Relaxed structures from a DFT study of the reaction GaCl(g) → GaCl* (adsorption of a growth species) on H-covered GaN(0001)-2×2 with N adatoms

They can include metastable forms and reference structures, such as a clean host or a free molecule. Learned potentials proposed many of the starting structures, and made any amorphous part.

A slab (B3ClF9Ga49H15N51), relaxed in r2SCAN+rVV10 with the first 45 atoms held:
128
Lattice="11.0051 0 0 -5.5026 9.5307 0 0 0 27.5" pbc="T T F"
F 3.091 1.156 6
F 8.459 2.099 6
F -0.544 3.099 6
F -2.412 4.332 6
F 2.956 5.276 6
F 4.958 6.276 6
F 3.091 7.509 6
F -2.546 8.453 6
F -0.544 9.453 6
B 3.668 0 6.457
B -1.834 3.177 6.457
B 3.668 6.354 6.457
H 9.171 0 6.987
H 0.917 1.588 6.987
H 6.42 1.588 6.987
H 3.668 3.177 6.987
H 0.917 4.765 6.987
H 6.42 4.765 6.987
H -1.834 6.354 6.987
H -4.585 7.942 6.987
H 0.917 7.942 6.987
N 3.668 0 7.997
N 9.171 0 7.997
N 0.917 1.588 7.997
N 6.42 1.588 7.997
N -1.834 3.177 7.997
N 3.668 3.177 7.997
N 0.917 4.765 7.997
N 6.42 4.765 7.997
N -1.834 6.354 7.997
N 3.668 6.354 7.997
N -4.585 7.942 7.997
N 0.917 7.942 7.997
Ga 1.834 0 8.635
Ga 7.337 0 8.635
Ga -0.917 1.588 8.635
Ga 4.586 1.588 8.635
Ga 1.834 3.177 8.635
Ga 7.337 3.177 8.635
Ga -0.917 4.765 8.635
Ga 4.585 4.765 8.635
Ga -3.668 6.354 8.635
Ga 1.834 6.354 8.635
Ga -0.917 7.942 8.635
Ga 4.585 7.942 8.635
N 7.342 0 10.575
N 4.585 1.595 10.572
N 10.09 1.579 10.58
N 1.836 3.189 10.574
N 7.333 3.162 10.572
N -0.911 4.771 10.574
N 4.574 4.759 10.583
N 1.83 6.34 10.582
N -3.666 6.368 10.564
N -0.915 7.94 10.58
N 4.585 7.947 10.572
N -3.67 9.529 10.584
Ga 3.676 0.009 11.226
Ga 0.923 1.597 11.214
Ga 6.403 1.582 11.234
Ga -1.828 3.181 11.21
Ga 3.668 3.163 11.245
Ga 6.422 4.764 11.177
Ga -1.827 6.349 11.227
Ga 3.667 6.367 11.228
Ga 0.923 7.931 11.214
Ga 6.403 7.95 11.234
Ga 3.678 9.521 11.242
Ga 0.906 4.766 11.26
N 0.933 1.614 13.134
N 6.432 4.767 13.081
N 0.933 7.92 13.135
N 3.686 0.018 13.186
N 6.391 1.572 13.182
N -1.829 3.184 13.158
N 3.672 3.152 13.2
N 0.885 4.765 13.22
N -1.831 6.348 13.167
N 3.673 6.38 13.191
N 6.39 7.957 13.182
N 3.685 9.514 13.195
Ga 7.323 3.183 13.746
Ga 4.617 4.767 13.733
Ga 1.831 0.025 13.778
Ga -0.891 1.595 13.778
Ga 1.832 3.183 13.85
Ga 1.834 6.348 13.844
Ga 7.321 6.348 13.751
Ga -0.891 7.94 13.778
Ga 1.829 9.506 13.784
Ga 4.586 1.584 13.929
Ga -0.962 4.764 13.895
Ga 4.586 7.945 13.93
N 7.293 3.188 15.641
N 4.668 4.767 15.613
N 7.292 6.344 15.646
N 1.826 0.059 15.68
N -0.851 1.598 15.684
N -0.851 7.935 15.685
N 1.825 9.474 15.685
N 1.837 3.212 15.789
N 1.837 6.32 15.786
N -1.055 4.766 15.958
N 4.592 1.584 16.11
N 4.593 7.948 16.11
Ga 0.941 1.605 16.445
Ga 6.582 1.572 16.439
Ga 9.054 3.023 16.407
Ga 6.447 4.765 16.369
Ga -1.951 6.511 16.408
Ga 0.941 7.925 16.445
Ga -4.423 7.962 16.439
Ga 9.1 0.15 16.45
Ga 3.667 3.347 16.452
Ga 0.82 4.767 16.473
Ga 3.666 6.186 16.453
Ga -1.906 9.384 16.45
N 8.247 1.599 17.647
N -2.758 7.937 17.647
H 6.485 4.764 17.944
H 0.937 1.571 18.022
N 3.452 4.768 17.975
H 0.937 7.952 18.023
H 4.232 4.767 18.631
H 8.254 1.618 18.663
Ga 1.679 4.763 18.724
H -2.752 7.919 18.663
Cl 1.717 4.747 20.872

A slab (B3ClF9Ga49H15N51), relaxed in r2SCAN+rVV10 with the first 45 atoms held:
128
Lattice="11.0051 0 0 -5.5026 9.5307 0 0 0 27.5" pbc="T T F"
F 3.091 1.156 6
F 8.459 2.099 6
F -0.544 3.099 6
F -2.412 4.332 6
F 2.956 5.276 6
F 4.958 6.276 6
F 3.091 7.509 6
F -2.546 8.453 6
F -0.544 9.453 6
B 3.668 0 6.457
B -1.834 3.177 6.457
B 3.668 6.354 6.457
H 9.171 0 6.987
H 0.917 1.588 6.987
H 6.42 1.588 6.987
H 3.668 3.177 6.987
H 0.917 4.765 6.987
H 6.42 4.765 6.987
H -1.834 6.354 6.987
H -4.585 7.942 6.987
H 0.917 7.942 6.987
N 3.668 0 7.997
N 9.171 0 7.997
N 0.917 1.588 7.997
N 6.42 1.588 7.997
N -1.834 3.177 7.997
N 3.668 3.177 7.997
N 0.917 4.765 7.997
N 6.42 4.765 7.997
N -1.834 6.354 7.997
N 3.668 6.354 7.997
N -4.585 7.942 7.997
N 0.917 7.942 7.997
Ga 1.834 0 8.635
Ga 7.337 0 8.635
Ga -0.917 1.588 8.635
Ga 4.586 1.588 8.635
Ga 1.834 3.177 8.635
Ga 7.337 3.177 8.635
Ga -0.917 4.765 8.635
Ga 4.585 4.765 8.635
Ga -3.668 6.354 8.635
Ga 1.834 6.354 8.635
Ga -0.917 7.942 8.635
Ga 4.585 7.942 8.635
N 7.347 0.009 10.564
N -0.917 1.587 10.584
N 4.587 1.596 10.574
N 1.844 3.185 10.574
N 7.334 3.177 10.58
N -0.912 4.768 10.572
N 4.576 4.755 10.582
N 1.835 6.341 10.583
N -3.671 6.358 10.575
N -0.928 7.932 10.572
N 4.589 7.944 10.572
N -3.678 9.527 10.58
Ga 3.669 0.007 11.21
Ga 0.922 1.598 11.213
Ga 6.412 1.592 11.227
Ga -1.83 3.188 11.226
Ga 0.905 4.758 11.245
Ga 6.407 4.764 11.214
Ga -1.832 6.337 11.234
Ga 3.681 6.359 11.228
Ga 0.915 7.943 11.177
Ga 6.406 7.945 11.242
Ga 3.684 9.521 11.234
Ga 3.675 3.168 11.26
N 0.932 1.615 13.134
N 6.392 4.768 13.135
N 0.912 7.954 13.081
N 3.672 0.007 13.158
N 6.413 1.589 13.167
N 3.684 3.148 13.22
N -1.827 3.201 13.186
N 0.894 4.756 13.2
N -1.834 6.321 13.182
N 3.689 6.371 13.191
N 6.397 7.948 13.195
N 3.696 9.513 13.182
Ga 1.82 6.382 13.733
Ga -0.905 7.933 13.746
Ga 1.826 0.026 13.778
Ga -0.893 1.598 13.778
Ga 1.841 3.178 13.849
Ga 7.322 3.199 13.778
Ga 4.581 4.763 13.844
Ga 7.318 6.337 13.783
Ga 1.838 9.514 13.751
Ga 4.607 1.549 13.894
Ga -0.922 4.764 13.929
Ga 4.587 7.944 13.93
N 1.794 6.426 15.613
N -0.886 7.91 15.641
N 1.848 9.487 15.645
N 1.809 0.062 15.684
N -0.862 1.61 15.68
N 7.298 3.231 15.685
N 7.292 6.317 15.684
N 1.863 3.197 15.788
N 4.555 4.751 15.786
N 4.655 1.469 15.958
N -0.924 4.77 16.109
N 4.587 7.951 16.109
Ga 9.107 0.151 16.439
Ga 0.92 1.618 16.445
Ga 6.613 1.565 16.407
Ga 9.08 3.042 16.45
Ga 6.393 4.777 16.445
Ga -1.93 6.486 16.439
Ga 0.903 7.966 16.369
Ga -1.909 9.352 16.408
Ga 3.718 3.094 16.473
Ga 1.065 4.849 16.451
Ga 3.524 6.268 16.453
Ga -4.421 7.955 16.45
N 8.253 1.579 17.647
N -2.739 7.941 17.647
H 0.879 7.996 17.944
H 0.895 1.6 18.022
H 6.42 4.788 18.022
N 2.404 5.373 17.975
H 2.013 6.048 18.631
H 8.236 1.575 18.663
Ga 3.281 3.832 18.724
H -2.726 7.957 18.663
Cl 3.232 3.859 20.873

A slab (B3ClF9Ga49H15N51), relaxed in r2SCAN+rVV10 with the first 45 atoms held:
128
Lattice="11.0051 0 0 -5.5026 9.5307 0 0 0 27.5" pbc="T T F"
F 3.091 1.156 6
F 8.459 2.099 6
F -0.544 3.099 6
F -2.412 4.332 6
F 2.956 5.276 6
F 4.958 6.276 6
F 3.091 7.509 6
F -2.546 8.453 6
F -0.544 9.453 6
B 3.668 0 6.457
B -1.834 3.177 6.457
B 3.668 6.354 6.457
H 9.171 0 6.987
H 0.917 1.588 6.987
H 6.42 1.588 6.987
H 3.668 3.177 6.987
H 0.917 4.765 6.987
H 6.42 4.765 6.987
H -1.834 6.354 6.987
H -4.585 7.942 6.987
H 0.917 7.942 6.987
N 3.668 0 7.997
N 9.171 0 7.997
N 0.917 1.588 7.997
N 6.42 1.588 7.997
N -1.834 3.177 7.997
N 3.668 3.177 7.997
N 0.917 4.765 7.997
N 6.42 4.765 7.997
N -1.834 6.354 7.997
N 3.668 6.354 7.997
N -4.585 7.942 7.997
N 0.917 7.942 7.997
Ga 1.834 0 8.635
Ga 7.337 0 8.635
Ga -0.917 1.588 8.635
Ga 4.586 1.588 8.635
Ga 1.834 3.177 8.635
Ga 7.337 3.177 8.635
Ga -0.917 4.765 8.635
Ga 4.585 4.765 8.635
Ga -3.668 6.354 8.635
Ga 1.834 6.354 8.635
Ga -0.917 7.942 8.635
Ga 4.585 7.942 8.635
N 7.341 0.003 10.575
N 4.588 1.592 10.568
N 10.083 1.574 10.584
N 1.833 3.192 10.574
N 7.333 3.16 10.571
N -0.908 4.768 10.579
N 4.578 4.762 10.581
N 1.829 6.345 10.589
N -3.665 6.367 10.565
N -0.907 7.939 10.579
N 4.579 7.951 10.571
N -3.672 9.527 10.576
Ga 3.675 0.006 11.218
Ga 0.918 1.593 11.2
Ga 6.405 1.581 11.244
Ga -1.833 3.177 11.211
Ga 3.673 3.161 11.234
Ga 6.426 4.759 11.183
Ga -1.824 6.352 11.216
Ga 3.671 6.369 11.226
Ga 0.928 7.943 11.228
Ga 6.397 7.951 11.229
Ga 0.909 4.772 11.262
Ga 3.666 9.517 11.262
N 0.928 1.604 13.116
N 6.441 4.76 13.089
N 3.68 0.004 13.162
N 6.389 1.576 13.185
N 3.676 3.147 13.177
N -1.834 3.18 13.162
N 0.894 4.777 13.249
N -1.824 6.35 13.157
N 3.681 6.384 13.187
N 0.945 7.945 13.157
N 6.378 7.956 13.172
N 3.666 9.509 13.219
Ga 4.613 4.763 13.72
Ga 7.324 6.36 13.726
Ga 1.83 0.016 13.764
Ga -0.893 1.585 13.777
Ga 1.847 3.153 13.802
Ga 7.319 3.166 13.78
Ga 1.862 6.387 13.838
Ga -0.888 7.945 13.777
Ga 7.318 0.011 13.869
Ga 4.581 1.565 13.939
Ga -0.98 4.763 13.859
Ga 4.584 7.946 13.96
N 4.675 4.753 15.591
N -3.678 6.375 15.617
N 1.808 0.049 15.66
N -0.848 1.59 15.669
N 7.331 3.198 15.682
N -0.842 7.93 15.678
N 7.289 0.016 15.782
N 1.832 3.186 15.763
N 1.874 6.355 15.821
N 4.542 1.556 15.974
N -1.013 4.774 16.025
Ga 0.886 4.777 16.121
N 4.589 7.933 16.126
Ga 6.472 4.798 16.258
Ga 0.924 1.579 16.442
Ga 9.088 3.003 16.446
Ga 3.676 3.295 16.43
Ga -1.936 6.534 16.426
Ga -4.429 7.967 16.444
Ga -1.913 9.393 16.408
Ga 9.089 0.164 16.492
Ga 3.707 6.138 16.543
Ga 0.927 7.971 16.491
Ga 6.514 1.698 16.686
N -2.761 7.95 17.637
N 8.369 1.618 17.71
N 3.658 4.65 17.925
H 6.52 4.924 17.879
H 0.935 1.558 18.01
H 0.863 7.924 18.057
Ga 5.362 3.568 18.628
H 8.411 1.65 18.724
H 3.009 4.645 18.712
H -2.753 7.95 18.653
Cl 5.601 4.256 20.697

A slab (B3ClF9Ga49H15N51), relaxed in r2SCAN+rVV10 with the first 45 atoms held:
128
Lattice="11.0051 0 0 -5.5026 9.5307 0 0 0 27.5" pbc="T T F"
F 3.091 1.156 6
F 8.459 2.099 6
F -0.544 3.099 6
F -2.412 4.332 6
F 2.956 5.276 6
F 4.958 6.276 6
F 3.091 7.509 6
F -2.546 8.453 6
F -0.544 9.453 6
B 3.668 0 6.457
B -1.834 3.177 6.457
B 3.668 6.354 6.457
H 9.171 0 6.987
H 0.917 1.588 6.987
H 6.42 1.588 6.987
H 3.668 3.177 6.987
H 0.917 4.765 6.987
H 6.42 4.765 6.987
H -1.834 6.354 6.987
H -4.585 7.942 6.987
H 0.917 7.942 6.987
N 3.668 0 7.997
N 9.171 0 7.997
N 0.917 1.588 7.997
N 6.42 1.588 7.997
N -1.834 3.177 7.997
N 3.668 3.177 7.997
N 0.917 4.765 7.997
N 6.42 4.765 7.997
N -1.834 6.354 7.997
N 3.668 6.354 7.997
N -4.585 7.942 7.997
N 0.917 7.942 7.997
Ga 1.834 0 8.635
Ga 7.337 0 8.635
Ga -0.917 1.588 8.635
Ga 4.586 1.588 8.635
Ga 1.834 3.177 8.635
Ga 7.337 3.177 8.635
Ga -0.917 4.765 8.635
Ga 4.585 4.765 8.635
Ga -3.668 6.354 8.635
Ga 1.834 6.354 8.635
Ga -0.917 7.942 8.635
Ga 4.585 7.942 8.635
N 7.342 0.009 10.573
N 4.59 1.596 10.572
N 10.083 1.583 10.581
N 1.838 3.184 10.573
N 7.335 3.167 10.579
N -0.914 4.77 10.571
N 4.579 4.759 10.582
N 1.833 6.344 10.579
N -3.666 6.36 10.569
N -0.921 7.937 10.577
N 4.586 7.948 10.573
N -3.671 9.523 10.582
Ga 3.677 0.011 11.219
Ga 0.915 1.589 11.203
Ga 6.407 1.591 11.244
Ga -1.829 3.187 11.227
Ga 3.675 3.165 11.242
Ga 0.903 4.767 11.241
Ga 6.42 4.761 11.198
Ga -1.827 6.343 11.236
Ga 3.673 6.364 11.227
Ga 0.918 7.94 11.196
Ga 6.404 7.941 11.236
Ga 3.677 9.522 11.243
N 0.917 1.593 13.122
N 6.423 4.761 13.109
N 0.921 7.94 13.108
N 3.686 0.023 13.176
N 6.397 1.59 13.196
N -1.822 3.198 13.181
N 3.679 3.154 13.196
N 0.891 4.766 13.188
N -1.826 6.337 13.179
N 3.679 6.376 13.189
N 6.391 7.938 13.185
N 3.683 9.513 13.197
Ga 1.832 0.008 13.755
Ga -0.905 1.598 13.786
Ga 1.824 3.173 13.783
Ga 7.336 3.194 13.793
Ga 4.608 4.765 13.772
Ga 7.328 6.335 13.774
Ga 1.821 6.366 13.785
Ga -0.897 7.942 13.769
Ga 1.824 9.512 13.779
Ga 4.588 1.586 13.932
Ga -0.925 4.77 13.938
Ga 4.584 7.943 13.931
N 1.826 0.016 15.659
N -0.873 1.592 15.705
N 1.816 3.152 15.697
N 7.328 3.212 15.698
N 4.633 4.759 15.675
N 7.31 6.313 15.673
N 1.805 6.379 15.693
N -0.869 7.944 15.67
N 1.813 9.487 15.674
N -0.929 4.779 16.017
N 4.586 1.584 16.118
N 4.585 7.94 16.118
Ga 0.934 1.57 16.321
Ga 3.603 3.316 16.449
Ga 6.425 4.762 16.422
Ga 3.585 6.202 16.426
Ga -1.914 6.492 16.423
Ga -4.419 7.93 16.447
Ga 0.916 7.942 16.42
Ga -1.907 9.379 16.448
Ga 9.077 0.138 16.463
Ga 6.594 1.583 16.458
Ga 9.106 3.049 16.512
Ga 1.041 4.766 16.479
N 8.235 1.56 17.668
N 2.757 4.737 17.683
N -2.751 7.941 17.653
H 1.069 1.509 17.948
H 6.403 4.779 17.996
H 0.911 7.948 17.993
H 8.246 1.584 18.683
H 2.844 4.872 18.689
H -2.735 7.918 18.669
Cl -0.459 3.846 18.968
Ga 1.575 2.709 19.438
